Relaxed structures from a DFT study of gaseous BMe2(PH3); name: dimethyl(phosphine)boron

They can include metastable forms and fragments. An ion may have rearranged or come apart. Learned potentials proposed many of the starting structures.

The neutral form of BMe2(PH3) (1 B, 2 C, 9 H and 1 P atoms, doublet), relaxed in ωB97X-D3(BJ):
13
pbc="F F F"
B 0.045 -0.039 0.182
C 1.045 -1.267 0.307
H 1.46 -1.318 1.33
H 0.531 -2.232 0.141
H 1.899 -1.237 -0.39
C -1.174 0.203 1.172
H -0.822 0.192 2.219
H -1.927 -0.605 1.099
H -1.71 1.154 1.018
P 0.12 0.984 -1.366
H -0.536 0.731 -2.628
H -0.353 2.302 -1.198
H 1.423 1.131 -1.886

The cation of BMe2(PH3) (1 B, 2 C, 9 H and 1 P atoms, charge +1, singlet), relaxed in ωB97X-D3(BJ):
13
pbc="F F F"
B -0.014 -0.135 0.234
C 1.039 -1.261 0.297
H 1.338 -1.486 1.333
H 0.509 -2.169 -0.065
H 1.933 -1.148 -0.334
C -1.074 0.307 1.262
H -1.155 -0.382 2.115
H -2.073 0.473 0.825
H -0.763 1.294 1.663
P 0.027 0.91 -1.473
H 0.134 0.097 -2.613
H -1.061 1.762 -1.717
H 1.161 1.737 -1.526

The anion of BMe2(PH3) (1 B, 2 C, 9 H and 1 P atoms, charge -1, singlet), relaxed in ωB97X-D3(BJ):
13
pbc="F F F"
B -0.01 -0.059 0.079
C 1.041 -1.223 0.355
H 1.636 -1.013 1.264
H 0.531 -2.189 0.534
H 1.739 -1.348 -0.492
C -1.128 0.244 1.172
H -0.671 0.547 2.133
H -1.734 -0.657 1.387
H -1.806 1.052 0.843
P 0.068 0.927 -1.485
H 0.184 1.76 -2.672
H -1.122 1.787 -1.109
H 1.273 0.171 -2.009
